Relaxed structures: amorphous As30Ge30Te40

A learned potential made each cell by melting and quenching, and DFT then relaxed it at 0 K.

A cell of the glass, with its volume free (As30Ge30Te40), relaxed in r2SCAN+rVV10:
100
Lattice="14.3099 0 0 0 14.3099 0 0 0 14.3099" pbc="T T T"
Ge 7.182 5.237 0.025
As 4.322 8.343 0.192
As 11.333 1.909 0.375
Ge 12.659 9.001 0.586
Ge 7.108 12.702 0.707
Ge 4.116 1.11 0.825
As 2.046 7.669 0.838
Ge 10.69 11.964 0.924
As 8.947 1.247 0.964
Te 9.595 4.876 1.126
Te 0.12 13.542 1.102
Ge 4.887 5.306 1.201
As 0.869 9.801 1.225
Te 0.493 3.612 1.634
Ge 1.726 1.255 1.712
Te 8.078 9.088 1.892
Te 12.968 6.729 1.993
As 9.041 13.282 2.144
Te 5.184 13.473 2.305
Te 5.081 2.935 2.397
Te 11.905 10.545 2.68
Te 2.711 10.912 2.754
As 8.369 2.805 2.874
Ge 10.487 6.712 2.96
Ge 2.832 5.525 3.174
Te 12.151 1.076 3.728
Te 6.39 10.385 3.876
Ge 13.521 3.3 3.951
Te 4.885 7.181 4.037
Ge 0.907 12.599 4.045
Te 2.373 0.592 4.166
As 11.414 4.781 4.399
Ge 10.185 2.626 4.534
Te 1.063 7.28 4.518
Ge 8.076 12.606 4.641
Te 7.25 0.885 4.75
Te 8.455 8.982 5.408
Te 2.985 3.861 5.572
Te 10.553 12.28 5.71
Te 6.867 4.567 5.799
As 3.274 8.037 5.915
Te 11.578 8.53 5.986
As 0.453 3.347 6.146
Te 14.303 10.31 6.261
Ge 14.136 5.734 6.4
As 9.268 1.412 6.477
Te 2.366 11.785 6.478
Ge 11.643 5.781 6.656
Te 6.348 12.428 6.864
Ge 6.966 6.94 7.23
Te 13.418 14.193 7.171
Ge 3.231 5.945 7.257
Ge 7.969 10.564 7.588
Ge 7.761 2.957 7.713
Te 11.625 3.293 7.979
As 9.36 6.293 8.02
As 3.208 0.938 8.225
As 10.061 11.66 8.216
Ge 1.432 13.61 8.219
Ge 11.235 9.437 8.446
Ge 1.054 9.343 8.548
Te 0.998 6.439 8.672
Te 4.399 9.6 9.044
Te 5.046 5.474 9.101
Ge 9.455 4.123 9.185
Ge 4.915 13.401 9.307
Te 6.846 1.119 9.516
Ge 13.432 0.789 9.614
Te 7.109 9.186 9.626
As 0.308 2.979 9.652
As 10.005 7.752 9.847
Te 13.228 9.837 10.065
As 2.59 2.129 10.242
Ge 3.482 7.372 10.289
As 11.105 0.985 10.383
As 0.475 13.256 10.529
Te 12.039 6.312 10.79
Te 7.089 12.286 11.156
As 5.453 2.748 11.474
As 10.041 4.711 11.563
As 1.771 9.46 11.813
As 3.691 13.356 11.788
As 1.745 0.496 11.899
Te 11.249 13.164 11.865
Ge 11.398 2.662 12.2
Te 13.919 3.511 12.174
Te 7.219 6.885 12.262
Ge 4.62 6.908 12.488
As 4.069 9.973 12.687
Ge 5.139 0.698 12.879
Te 7.688 3.072 12.901
Te 0.909 7.246 12.852
As 7.424 14.099 13.003
Te 3.732 4.488 13.23
As 9.628 10.665 13.276
As 0.854 11.148 13.404
As 3.16 11.973 13.88
Te 10.142 8.195 14.037
As 7.276 10.425 14.072
Ge 12.001 13.875 14.261

A cell of the glass, with its volume free (As30Ge30Te40), relaxed in r2SCAN+rVV10:
100
Lattice="14.5384 0 0 0 14.5384 0 0 0 14.5384" pbc="T T T"
As 12.202 9.567 0.004
Ge 0.195 13.994 0.122
Te 9.696 10.131 0.293
As 11.399 2.232 0.748
Te 6.784 6.539 0.709
Te 1 1.819 0.911
As 12.553 7.269 0.932
Ge 9.817 13.14 0.927
Te 6.972 2.202 1.026
As 0.765 9.676 1.867
Te 12.978 13.176 1.945
Ge 13.011 10.566 2.115
Ge 2.241 11.706 2.099
Te 9.33 1.289 2.162
Te 10.313 6.735 2.211
As 4.425 10.717 2.641
Te 4.173 0.227 2.719
As 5.884 12.746 2.663
Ge 9.708 9.23 2.781
Te 4.155 5.594 3.262
Te 1.288 5.727 3.252
Te 12.522 1.558 3.429
As 1.928 13.713 3.486
Te 7.419 5.511 3.779
As 7.495 9.396 3.81
Ge 0.831 8.229 3.897
Te 9.782 12.602 4.032
As 11.452 10.386 4.106
Te 11.357 3.95 4.24
Te 12.927 7.773 4.856
As 4.153 10.592 5.104
Ge 6.098 12.572 5.16
Te 0.019 11.625 5.292
As 5.484 2.444 5.392
Ge 8.279 7.52 5.363
Ge 2.674 8.646 5.462
As 8.172 11.138 5.496
Ge 2.517 12.449 5.477
As 9.602 2.482 5.639
Ge 7.519 3.835 5.72
Ge 3.83 6.438 5.713
Te 13.206 0.651 6.206
Te 7.004 0.454 6.276
Ge 13.897 4.807 6.311
Te 1.461 3.071 6.484
Te 6.036 7.241 7.015
Ge 12.635 2.879 7.413
Ge 13.012 8.53 7.395
Te 2.976 14.152 7.367
As 3.055 4.865 7.493
Ge 14.479 10.477 7.554
As 4.942 3.295 7.686
Ge 5.463 13.193 7.802
As 10.215 3.031 7.947
As 6.885 4.862 7.916
Te 10.27 5.727 7.85
Te 2.168 9.237 7.968
Te 10.639 9.397 8.019
Te 10.035 13.973 8.277
Te 14.257 6.49 8.707
Ge 11.257 11.763 9.2
Te 13.826 12.26 9.294
Te 13.444 1.986 9.737
Ge 11.999 5.747 9.817
Te 7.111 10.714 9.777
Te 5.814 0.337 10.079
As 4.097 7.776 10.182
As 3.197 11.535 10.3
Ge 8.492 14.424 10.36
Te 7.968 6.87 11.023
Ge 4.934 9.963 11.029
Ge 11.988 3.629 11.095
Te 2.25 0.836 11.165
Te 4.747 3.921 11.346
Te 1.26 10.105 11.436
Te 11.642 7.658 11.537
Ge 8.351 12.266 11.494
As 9.527 3.652 11.571
Ge 5.512 6.409 11.588
As 2.081 7.622 11.635
Ge 4 13.484 11.691
Te 0.918 4.328 11.821
Te 10.813 11.561 11.755
As 9.328 1.292 12.307
Te 13.387 14.453 12.495
Ge 6.908 1.085 13.149
As 13.248 3.871 13.171
Ge 11.901 5.903 13.49
As 8.762 6.98 13.526
Ge 2.88 1.484 13.638
Te 5.364 9.968 13.59
Ge 4.952 7.414 13.719
Ge 11.137 0.232 13.881
As 4.16 3.626 13.883
As 9.742 4.678 13.872
Te 7.437 12.989 13.88
As 2.568 7.307 14.074
As 2.01 4.861 14.163
As 4.099 13.905 14.224
As 2.103 12.419 14.269

A cell of the glass, with its volume free (As30Ge30Te40), relaxed in r2SCAN+rVV10:
100
Lattice="14.4893 0 0 0 14.4893 0 0 0 14.4893" pbc="T T T"
Ge 7.77 0.089 0.311
As 6.9 2.48 0.321
Ge 9.099 3.604 0.454
Te 3.499 0.533 0.671
Te 0.651 6.402 0.676
As 6.379 8.206 0.779
Te 13.843 13.825 0.811
Ge 10.272 14.143 0.789
As 3.912 7.619 0.878
As 1.695 10.989 1.001
Ge 0.979 1.573 1.387
Ge 12.807 5.344 1.416
Te 9.631 11.264 1.407
Ge 12.996 2.853 1.681
Ge 3.147 12.769 1.842
Ge 12.333 10.327 2.013
Ge 5.315 11.646 2.023
Te 4.014 4.528 2.286
As 14.384 8.228 2.456
Te 6.997 13.537 2.686
Te 9.517 4.552 2.848
Ge 5.57 2.407 2.893
Te 10.832 8.359 2.984
Te 7.213 8.822 3.216
Ge 3.781 8.213 3.253
Ge 13.901 12.518 3.292
As 11.378 2.277 3.532
As 12.767 6.693 3.515
Ge 1.217 1.343 4.003
As 5.14 10.149 3.985
As 5.039 6.165 4.055
Te 1.99 12.867 4.183
Ge 7.526 3.396 4.339
Te 0.517 4.072 4.334
Te 1.508 8.249 4.521
Te 13.104 0.287 4.641
Te 4.035 1.429 4.948
Ge 12.643 3.532 5.287
Te 8.638 1.343 5.539
Te 9.671 11.087 5.624
As 3.48 5.722 5.923
Te 7.624 5.463 5.976
As 12.992 9.032 6.414
Te 6.072 12.535 6.508
Ge 3.853 3.398 6.643
Te 11.668 5.71 6.695
As 14.347 11.159 6.782
As 6.163 8.645 6.883
As 4.507 10.539 7.326
Te 12.58 2.08 7.538
Ge 9.436 4.52 7.563
As 11.093 10.044 7.595
Ge 8.12 11.427 7.648
As 1.66 2.91 7.726
Ge 4.799 6.696 7.768
Ge 9.73 1.992 7.916
As 0.813 5.24 7.883
As 12.366 12.176 8.006
As 5.777 2.895 8.075
Te 0.853 14.035 8.05
Te 3.615 13.795 8.201
Ge 13.055 4.472 8.697
As 2.895 7.927 8.686
Te 13.484 8.267 8.883
As 7.36 9.424 8.932
As 0.61 10.381 9.045
Te 9.253 13.176 9.231
As 5.707 5.012 9.411
Te 9.082 6.245 9.498
As 4.714 1.254 9.684
As 5.417 10.818 9.65
Ge 2.665 2.547 9.933
As 1.632 6.271 9.985
As 13.192 11.442 10.273
Ge 3.5 4.76 10.457
Ge 4.171 8.872 10.533
Ge 0.041 13.515 10.481
Te 8.986 2.161 10.988
Te 12.555 5.05 11.244
Te 13.287 1.21 11.259
Ge 9.93 4.608 11.348
Ge 8.595 12.389 11.641
Ge 1.287 1.744 11.805
Te 5.838 7.405 11.882
Te 9.048 9.78 11.873
Te 2.219 9.63 12.062
Te 2.181 13.732 12.098
Te 6.689 3.194 12.243
Te 10.853 13.329 12.725
Te 6.51 13.588 12.706
Te 4.076 5.367 12.931
As 8.963 5.568 13.453
Ge 10.717 10.783 13.598
As 0.37 11.976 13.652
Te 1.547 3.432 13.766
Te 13.061 9.662 13.814
Te 11.334 6.584 14.021
Te 11.212 2.257 14.179
Ge 3.502 9.804 14.311
As 5.909 10.518 14.398

A cell of the glass, with its volume free (As30Ge30Te40), relaxed in r2SCAN+rVV10:
100
Lattice="14.4506 0 0 0 14.4506 0 0 0 14.4506" pbc="T T T"
Ge 3.141 8.508 0.076
Ge 13.722 8.021 0.629
As 13.669 2.313 0.718
Ge 8.101 2.56 0.949
As 10.339 5.771 1.019
As 11.571 9.184 1.11
Ge 8.475 13.764 1.188
As 5.704 2.048 1.449
Te 1.185 9.654 1.415
Te 5.321 8.979 1.457
Ge 1.638 5.439 1.807
As 13.673 5.895 1.884
As 6.071 14.11 1.92
Te 1.677 2.751 2.046
Ge 5.182 6.468 2.196
Te 9.72 2.498 3.009
Te 1.976 12.951 3.058
Ge 9.895 14.322 3.199
Te 12.613 0.066 3.287
Te 8.631 8.287 3.351
As 3.14 6.276 3.566
Te 7.207 5.801 3.741
Ge 3.381 3.811 3.915
Te 5.941 2.954 3.977
Te 13.441 10.226 4.072
As 10.994 7.542 4.242
Te 7.197 11.341 4.211
Ge 14.176 12.714 4.427
Te 12.625 4.135 4.501
As 3.426 0.032 4.61
Ge 14.335 2.154 5.026
As 10.972 10.032 4.967
Ge 5.382 12.977 5.184
Ge 8.794 13.238 5.161
Te 0.372 7.398 5.633
As 2.332 9.32 5.576
Te 2.133 3.52 6.323
Te 6.993 0.166 6.473
As 10.498 6.708 6.52
As 4.051 7.738 6.553
Te 10.817 12.713 6.637
Te 9.186 2.917 6.678
As 12.623 5.36 6.816
As 0.225 12.848 6.845
Ge 2.619 13.507 6.788
Ge 2.215 6.099 7.007
Te 4.273 11.413 6.959
Ge 11.131 9.081 7.32
Te 13.202 1.373 7.369
Ge 1.07 10.567 7.365
Ge 11.545 3.311 7.744
Te 6.876 5.858 7.94
Te 7.787 9.188 8.049
As 5.056 3.907 8.148
Te 13.748 8.74 8.221
Ge 7.845 11.904 8.667
As 3.695 8.417 8.928
Ge 10.325 11.049 8.878
Te 3.16 0.357 9.013
Ge 8.441 2.8 9.182
As 6.121 2.037 9.35
As 2.135 6.471 9.454
As 1.69 11.246 9.721
Ge 0.54 2.559 9.84
Ge 5.394 6.85 9.839
Te 12.353 12.558 9.858
As 0.921 13.646 9.926
Te 9.297 0.398 10.03
As 10.371 6.413 10.098
Ge 11.611 3.467 10.203
As 3.947 4.881 10.162
Te 13.727 4.98 10.216
Ge 8.604 8.17 10.381
As 13.891 10.505 10.422
Te 6.141 11.3 10.722
As 9.429 4.29 11.001
Te 12.732 1.332 11.291
Te 10.458 9.746 11.426
Te 6.052 2.391 11.987
Te 6.708 7.462 11.998
Te 2.243 2.888 12.094
Ge 7.848 0.516 12.204
Te 3.022 9.641 12.224
Ge 11.453 6.676 12.421
Te 13.973 7.639 12.486
Ge 10.346 12.223 12.615
Te 1.11 13.493 12.63
Ge 6.684 12.813 12.689
Ge 0.396 10.549 12.95
Ge 0.282 1.603 13.084
As 11.401 4.491 13.636
As 9.374 0.959 14.048
As 2.465 6.18 14.041
As 10.072 7.91 14.067
As 13.769 4.565 14.205
Te 4.807 5.187 14.339
Te 4.681 13.296 14.284
Te 8.121 4.927 14.368
Te 8.296 11.476 14.375
Te 12.215 11.505 14.421

A cell of the glass, with its volume free (As30Ge30Te40), relaxed in r2SCAN+rVV10:
100
Lattice="14.4873 0 0 0 14.4873 0 0 0 14.4873" pbc="T T T"
As 4.734 9.296 0.248
Ge 13.516 1.286 0.276
Te 7.25 6.682 0.338
Ge 2.317 0.513 0.455
Ge 5.21 4.232 0.796
Te 4.285 13.26 0.781
Ge 9.821 10.163 0.991
Te 11.148 1.92 1.273
Te 11.322 12.359 1.318
Ge 2.655 9.875 1.432
Te 7.412 1.277 1.617
As 3.508 2.331 1.666
Te 7.457 11.228 1.702
As 0.452 0.157 2.019
Te 1.209 7.861 2.12
As 5.93 8.142 2.154
As 5.073 0.597 2.576
Ge 3.804 11.535 2.935
As 1.334 2.38 2.965
Te 4.803 5.882 3.027
Ge 10.336 9.238 3.301
Te 10.35 6.623 3.354
As 10.101 13.407 3.428
Te 12.192 2.752 3.741
Te 12.832 10.282 3.683
Te 0.308 5.287 4.102
As 8.088 12.069 4.095
Te 1.705 12.588 4.144
Ge 2.456 6.84 4.301
Ge 11.593 12.254 5.029
As 8.876 9.946 5.169
As 2.041 1.818 5.311
Te 4.264 3.225 5.438
Te 4.633 10.021 5.353
Te 8.141 4.005 5.513
As 13.002 8.511 5.665
Ge 11.511 1.236 5.772
Ge 9.934 5.862 5.853
As 0.371 3.536 6.081
Te 1.108 8.812 6.137
Te 9.103 0.213 6.191
Te 13.301 13.851 6.172
Ge 3.33 5.553 6.329
Ge 3.102 12.049 6.277
Te 4.787 14 6.632
As 12.101 4.929 6.667
As 10.281 11.162 6.779
Ge 9.041 2.519 7.453
Te 5.423 6.582 7.472
As 8.96 7.419 7.461
As 12.256 9.929 7.563
As 11.493 2.791 7.704
As 1.595 4.762 7.831
Ge 4.783 9.117 7.781
Ge 0.376 6.927 8.007
As 1.271 11.429 7.951
Ge 11.038 8.05 8.575
Te 6.909 10.298 8.693
As 12.578 6.09 8.812
Te 4.44 2.576 9.183
Ge 2.837 9.881 9.167
Te 8.557 5.469 9.254
Te 1.315 13.843 9.285
Ge 4.452 14.369 9.272
As 11.232 0.036 9.599
As 7.893 2.316 9.68
Te 7.294 14.191 9.7
Te 1.92 7.554 10.063
Te 14.066 2.961 10.237
Ge 11.196 4.251 10.374
Ge 13.547 0.386 10.462
Ge 10.118 1.958 10.783
Te 9.925 8.927 10.795
Te 13.875 10.25 11.004
Te 5.449 7.33 11.058
Ge 6.035 9.9 11.109
Te 3.808 11.283 11.151
Te 10.643 12.468 11.154
Ge 8.634 6.69 11.735
As 4.543 2.529 11.789
As 3.086 4.511 11.86
Ge 12.275 7.58 11.876
Ge 1.223 2.944 12.329
As 6.857 13.878 12.306
As 1.829 0.519 12.526
Te 6.753 3.846 12.516
Ge 1.483 9.37 12.467
Te 10.897 5.278 12.814
As 14.013 14.204 12.824
Te 7.751 10.428 12.92
As 9.971 1.203 13.13
As 9.17 13.301 13.129
Ge 12.926 11.183 13.315
Ge 7.573 1.535 13.466
Ge 4.899 7.136 13.606
Te 0.061 7.268 13.698
As 3.23 5.412 14.149
Te 14.431 3.703 14.435
Te 12.12 8.629 14.386
Te 1.087 11.388 14.434

A cell of the glass, with its volume free (As30Ge30Te40), relaxed in r2SCAN+rVV10:
100
Lattice="14.5382 0 0 0 14.5382 0 0 0 14.5382" pbc="T T T"
Te 8.994 14.035 0.05
As 3.012 13.899 0.202
Ge 9.648 5.595 0.328
As 2.871 9.742 0.258
Te 10.339 10.372 0.349
As 5.213 8.947 0.391
As 6.297 3.29 0.806
Ge 13.215 4.022 0.815
Te 12.918 13.201 0.832
Te 7.907 7.37 1.079
Ge 6.686 14.318 1.223
As 3.859 6.309 1.533
Te 3.35 3.764 1.716
Ge 6.19 5.562 1.953
Ge 11.247 5.163 2.131
Ge 12.595 7.33 2.286
Ge 2.739 10.99 2.342
As 5.968 12.215 2.322
As 3.707 13.231 2.471
Te 0.069 2.948 2.838
As 0.321 11.064 2.751
Te 6.76 1.741 2.935
Te 10.539 2.631 2.917
Te 0.496 6.782 3.099
Te 11.856 9.359 3.837
Ge 0.877 9.133 4.164
Te 9.604 5.746 4.294
Te 9.847 13.331 4.278
Ge 3.53 4.37 4.393
Te 3.563 9.485 4.427
Ge 12.58 2.832 4.505
Te 6.122 5.264 4.521
Te 0.86 12.749 4.687
Te 7.868 9.61 4.824
Te 5.86 12.918 4.885
Te 4.029 1.86 5.19
Ge 10.046 8.102 5.291
As 12.81 0.732 5.783
Ge 8.23 12.097 6.045
Ge 10.392 0.544 6.147
As 8.834 2.467 6.15
As 14.098 9.234 6.239
As 13.385 11.631 6.151
Te 12.107 4.757 6.297
Ge 3.419 11.597 6.261
As 6.934 1.076 6.878
Te 1.4 4.61 6.934
Ge 6.86 9.013 7.32
Ge 2.734 2.436 7.352
Te 4.682 7.396 7.5
As 11.294 8.118 7.477
Te 1.319 0.311 7.807
Te 8.403 5.686 7.898
Te 10.823 10.714 7.883
Te 1.55 9.884 8.017
As 13.431 1.232 8.12
As 6.256 3.106 8.142
Ge 13.745 3.717 8.058
Te 5.635 11.201 8.106
As 9.644 3.345 8.37
As 0.033 11.991 8.371
Te 10.319 14.259 8.627
As 7.782 0.221 9.092
Ge 4.263 2.43 9.3
Ge 8.432 9.16 9.326
Ge 5.966 5.79 9.376
As 9.968 7.168 9.35
Ge 4.379 9.276 9.726
Ge 12.678 11.098 9.784
As 7.869 2.566 9.927
Te 4.205 14.481 10.134
Te 12.745 4.705 10.286
As 2.091 5.879 10.315
Te 6.559 8.003 10.902
Te 13.096 8.77 10.901
Ge 3.539 3.987 11.083
Te 8.768 11.565 11.081
As 11.992 12.85 11.47
Te 1.312 11.876 11.612
As 14.218 14.005 11.643
Ge 0.393 4.7 11.722
Te 1.611 2.403 11.899
Te 2.587 7.778 12.01
As 5.136 11.389 12.043
As 8.303 14.051 12.014
Ge 5.827 13.788 12.137
Te 5.557 4.804 12.583
Te 10.938 6.635 12.887
Ge 8.498 9.533 12.886
As 13.898 9.596 13.25
Ge 12.317 11.51 13.517
Ge 3.186 11.802 13.46
Te 12.411 2.213 13.551
Ge 4.383 6.879 13.716
As 14.271 0.408 13.976
As 6.515 10.785 13.963
As 5.05 0.561 14.062
Te 0.318 5.764 14.111
Te 8.761 3.308 14.162
Ge 12.135 8.314 14.509
